Relaxed structures from a DFT study of one Hf atom on free-standing monolayer h-BN with a single B vacancy whose 3 rim atoms are replaced by O

They can include metastable forms and reference structures, such as a clean host or a free molecule. Learned potentials proposed many of the starting structures, and made any amorphous part.

A slab (B35HfN33O3, net moment 2 μB), relaxed in r2SCAN+rVV10:
72
Lattice="14.9964 0 0 -7.4982 12.9873 0 0 0 14" pbc="T T F"
O -0.002 1.52 6.002
N 2.482 1.405 6.312
N 4.994 1.432 6.281
N 7.497 1.436 6.273
N 10 1.433 6.284
N 12.511 1.405 6.313
B 3.733 2.145 6.321
B 11.26 2.146 6.323
B 6.245 2.158 6.298
B 8.749 2.158 6.3
N 6.246 3.601 6.345
N 8.747 3.601 6.346
N -2.497 10.09 6.333
N -0.001 10.091 6.305
N 2.494 10.09 6.335
B -1.247 10.814 6.294
B 1.245 10.814 6.295
N -3.736 12.248 6.298
N 3.734 12.249 6.301
N -1.247 12.256 6.257
N 1.245 12.256 6.258
B -2.49 12.981 6.269
B -0.001 12.982 6.258
B 2.487 12.981 6.271
N 3.743 3.59 6.382
N 11.251 3.591 6.383
B -2.491 4.314 6.436
B 2.488 4.314 6.436
B 4.991 4.316 6.382
B 7.497 4.322 6.37
B 10.002 4.317 6.383
N -2.502 5.764 6.43
N -0.001 5.769 6.435
N 2.499 5.764 6.429
N 4.999 5.766 6.417
N 7.497 5.77 6.42
N 9.994 5.766 6.417
B -1.251 6.483 6.42
B 1.248 6.483 6.42
B 3.746 6.483 6.42
B 6.248 6.491 6.435
B 8.745 6.491 6.435
B 11.248 6.483 6.42
N -3.753 7.931 6.408
N -1.252 7.929 6.383
N 1.249 7.929 6.384
N 3.75 7.931 6.409
B -2.498 8.646 6.376
B -0.001 8.647 6.358
B 2.496 8.646 6.377
B 4.996 8.65 6.433
B 9.998 8.651 6.432
N -4.997 10.101 6.422
N 4.995 10.101 6.424
B -3.736 10.811 6.352
B 3.734 10.811 6.355
B -4.964 12.97 6.372
B 4.962 12.97 6.374
B -1.212 2.144 6.471
B 1.209 2.143 6.474
N -1.249 3.604 6.474
N 1.246 3.604 6.475
B -0.001 4.322 6.463
N 6.253 7.946 6.466
N 8.741 7.946 6.466
B 7.497 8.677 6.496
N 7.497 10.152 6.548
B -6.222 10.831 6.515
B 6.22 10.831 6.516
O -6.165 12.235 6.57
O 6.162 12.235 6.571
Hf -0.002 0.548 7.998

A slab (B35HfN33O3, net moment 2 μB), relaxed in r2SCAN+rVV10:
72
Lattice="14.9964 0 0 -7.4982 12.9873 0 0 0 14" pbc="T T F"
O 6.191 12.202 6.081
N -1.247 3.631 6.195
N 1.253 3.615 6.231
B -2.502 4.337 6.239
B 0 4.345 6.203
N -2.502 5.778 6.228
N 0.002 5.779 6.204
N 2.503 5.771 6.245
B -1.252 6.498 6.223
B 1.252 6.497 6.23
N 1.248 7.936 6.249
N 6.254 7.94 6.249
B 6.228 10.819 6.203
O 0.013 1.533 6.261
B -1.254 2.204 6.277
B 1.247 2.19 6.299
N 3.745 3.596 6.316
N 6.251 3.602 6.349
N 11.261 3.596 6.304
B 2.506 4.333 6.264
B 5.002 4.322 6.316
B 7.505 4.322 6.333
B 10.006 4.319 6.315
N 5.002 5.767 6.28
N 7.502 5.768 6.293
N 10 5.767 6.281
B 3.754 6.492 6.263
B 6.253 6.492 6.274
B 8.749 6.49 6.284
B 11.245 6.493 6.259
N -3.752 7.938 6.272
N -1.253 7.938 6.253
N 3.75 7.932 6.265
N 8.746 7.94 6.276
B -2.501 8.656 6.287
B -0.002 8.658 6.272
B 2.498 8.657 6.271
B 4.998 8.655 6.266
B 7.5 8.67 6.259
B 9.996 8.653 6.294
N -4.999 10.101 6.345
N -2.502 10.1 6.335
N -0.006 10.099 6.318
N 2.491 10.093 6.31
N 4.994 10.094 6.276
N 7.504 10.13 6.253
B -1.25 10.821 6.345
B 1.247 10.82 6.344
N 2.464 1.419 6.394
N 4.99 1.439 6.391
N 7.503 1.44 6.404
N 10.019 1.435 6.447
N 12.553 1.423 6.363
B 11.281 2.145 6.379
B 3.736 2.152 6.37
B 6.252 2.16 6.383
B 8.766 2.155 6.406
N 8.756 3.6 6.356
B -6.235 10.822 6.391
B -3.745 10.816 6.373
B 3.735 10.823 6.362
N -3.755 12.261 6.406
N -1.254 12.264 6.376
N 1.245 12.26 6.391
B -2.498 12.986 6.391
B 0.003 12.983 6.392
N 3.729 12.239 6.506
B -5.001 12.961 6.462
B 2.508 12.97 6.454
O -6.19 12.219 6.578
B 5.016 12.928 6.692
Hf 14.444 0.144 7.919

A slab (B35HfN33O3), relaxed in r2SCAN+rVV10:
72
Lattice="14.9964 0 0 -7.4982 12.9873 0 0 0 14" pbc="T T F"
B 5.001 0.001 6.115
B 7.497 0.001 6.116
B 9.993 0.001 6.113
N 2.467 1.425 6.074
N 4.988 1.441 6.103
N 7.497 1.444 6.11
N 10.005 1.441 6.103
N 12.526 1.425 6.079
O -0.001 1.52 6.085
B -1.237 2.18 6.121
B 1.235 2.181 6.12
B 3.731 2.155 6.093
B 6.243 2.164 6.109
B 8.75 2.164 6.109
B 11.263 2.155 6.096
N -1.25 3.613 6.114
N 1.247 3.613 6.113
N 3.742 3.6 6.102
N 6.246 3.607 6.106
N 8.748 3.607 6.107
N 11.252 3.6 6.105
B -0.001 4.337 6.122
B 2.5 4.331 6.113
B 4.995 4.326 6.109
B 7.497 4.329 6.109
B 9.999 4.326 6.111
B 12.493 4.331 6.115
N -2.502 5.772 6.12
N -0.001 5.775 6.123
N 2.499 5.772 6.117
N 4.998 5.772 6.111
N 7.497 5.774 6.109
N 9.995 5.772 6.114
B -1.252 6.495 6.126
B 1.249 6.495 6.124
B 3.749 6.493 6.117
B 6.249 6.497 6.112
B 8.745 6.497 6.113
B 11.245 6.493 6.12
N -3.751 7.936 6.122
N -1.251 7.936 6.127
N 1.248 7.936 6.125
N 3.748 7.936 6.117
N 6.25 7.945 6.108
N 8.743 7.946 6.11
B -2.5 8.656 6.128
B -0.002 8.658 6.128
B 2.497 8.656 6.124
B 4.996 8.655 6.116
B 7.497 8.678 6.102
B 9.997 8.655 6.12
N -4.995 10.1 6.12
N -2.498 10.1 6.127
N -0.002 10.101 6.126
N 2.495 10.1 6.123
N 4.992 10.099 6.116
N 7.496 10.138 6.087
B -6.229 10.827 6.128
B -3.743 10.819 6.126
B -1.25 10.823 6.126
B 1.246 10.823 6.124
B 3.74 10.818 6.122
B 6.226 10.826 6.129
O -6.183 12.227 6.098
O 6.18 12.227 6.111
N -3.746 12.262 6.116
N -1.25 12.266 6.118
N 1.248 12.266 6.116
N 3.743 12.262 6.114
B -4.992 12.968 6.123
B 4.989 12.967 6.125
Hf 0.01 0.02 7.926

A slab (B35HfN33O3, net moment 2 μB), relaxed in r2SCAN+rVV10:
72
Lattice="14.9964 0 0 -7.4982 12.9873 0 0 0 14" pbc="T T F"
O 12.935 0.044 5.774
Hf 7.202 12.498 6.26
B 12.349 0.13 7.036
O -0.026 1.526 7.488
B 6.318 10.82 7.503
N 3.727 12.274 7.459
N 5.036 10.111 7.637
B 3.779 10.835 7.588
N 2.45 1.391 7.749
N 12.503 1.464 7.687
B 1.221 2.165 7.692
B 13.72 2.193 7.71
B 2.507 12.976 7.737
B 3.73 2.135 7.841
N 1.248 3.59 7.822
B 2.525 8.662 7.848
B 5.025 8.678 7.821
N 2.525 10.102 7.767
O -6.159 12.163 7.778
B -4.978 12.933 7.84
N 4.984 1.424 7.912
N 10.004 1.438 7.864
B 6.247 2.15 7.948
B 11.257 2.161 7.903
N -1.242 3.606 7.942
N 3.743 3.579 7.859
B 0.004 4.329 7.919
B 2.506 4.319 7.862
B 5.001 4.314 7.923
N 2.512 5.76 7.9
N 5.008 5.758 7.934
B 1.268 6.49 7.944
B 3.766 6.494 7.897
N 1.272 7.931 7.938
N 3.773 7.936 7.854
B 1.275 10.814 7.861
N 1.258 12.257 7.87
B 0.013 12.975 7.943
N 7.498 1.432 7.955
B 8.756 2.152 7.966
N 6.248 3.592 7.97
B 7.502 4.316 8.046
N 0.016 5.763 7.996
B 6.259 6.49 7.996
N 6.267 7.934 7.958
B 0.023 8.649 8.004
N 0.022 10.09 7.976
N 7.541 10.092 7.969
B -6.199 10.75 8.012
B -1.225 10.808 8.033
N -3.74 12.242 7.997
N -1.241 12.253 7.995
B -2.486 12.971 7.97
N 8.752 3.594 8.064
N 11.256 3.596 8.084
B 10.003 4.313 8.123
B 12.5 4.321 8.07
N -2.483 5.758 8.149
N 7.504 5.759 8.086
B -1.234 6.482 8.088
N -1.227 7.923 8.102
B 7.519 8.648 8.056
N -2.474 10.084 8.124
B -3.719 10.794 8.106
N 10.009 5.755 8.194
B -3.735 6.473 8.201
B 8.757 6.476 8.164
N -3.725 7.915 8.226
N 8.764 7.919 8.189
B -4.977 8.624 8.214
B -2.476 8.639 8.159
N -4.962 10.071 8.18

A slab (B35HfN33O3, net moment 2 μB), relaxed in r2SCAN+rVV10:
72
Lattice="14.9964 0 0 -7.4982 12.9873 0 0 0 14" pbc="T T F"
O -0.023 1.524 6.084
B -1.239 2.183 6.208
N -3.748 7.932 6.244
B -2.494 8.653 6.23
N -4.991 10.092 6.226
N -2.49 10.095 6.201
B -3.732 10.813 6.196
B -1.242 10.821 6.221
O -6.175 12.208 6.247
N -3.727 12.25 6.187
N -1.24 12.263 6.224
B -2.488 12.984 6.232
B 7.503 0.001 6.256
B 9.998 0.002 6.295
N 4.985 1.436 6.296
N 7.496 1.442 6.277
N 10.005 1.441 6.277
N 12.523 1.422 6.257
B 6.238 2.16 6.308
B 8.748 2.163 6.282
B 11.26 2.155 6.262
N -1.25 3.614 6.283
N 6.242 3.603 6.349
N 8.746 3.605 6.29
N 11.251 3.599 6.252
B -2.498 4.33 6.271
B 7.492 4.325 6.328
B 9.998 4.324 6.274
N -2.5 5.772 6.27
N 0 5.782 6.316
N 7.496 5.771 6.344
N 9.995 5.77 6.279
B -1.247 6.494 6.276
B 1.252 6.496 6.347
B 8.744 6.493 6.312
B 11.247 6.489 6.264
N -1.246 7.937 6.252
N 1.254 7.941 6.32
N 8.743 7.944 6.311
B 10.001 8.648 6.261
B 0.004 8.658 6.274
B 2.502 8.658 6.346
N 0.006 10.101 6.253
N 2.503 10.103 6.336
B -6.222 10.811 6.29
B 1.253 10.824 6.287
N 1.256 12.266 6.273
N 3.753 12.265 6.347
B -4.96 12.969 6.269
N 2.458 1.403 6.357
B 3.719 2.144 6.373
N 3.735 3.591 6.442
B 0.011 4.34 6.367
B 4.985 4.317 6.4
N 2.5 5.777 6.392
N 4.997 5.768 6.399
B 3.748 6.491 6.39
B 6.246 6.491 6.377
N 3.753 7.94 6.374
N 6.253 7.945 6.386
B 5 8.656 6.388
B 7.498 8.673 6.363
N 5.001 10.106 6.404
N 7.499 10.142 6.386
B 3.745 10.821 6.373
B 4.995 12.974 6.392
N 1.24 3.637 6.509
B 2.484 4.329 6.454
B 6.231 10.835 6.458
O 6.184 12.236 6.576
B 1.195 2.178 6.689
Hf 0.417 0.402 7.916
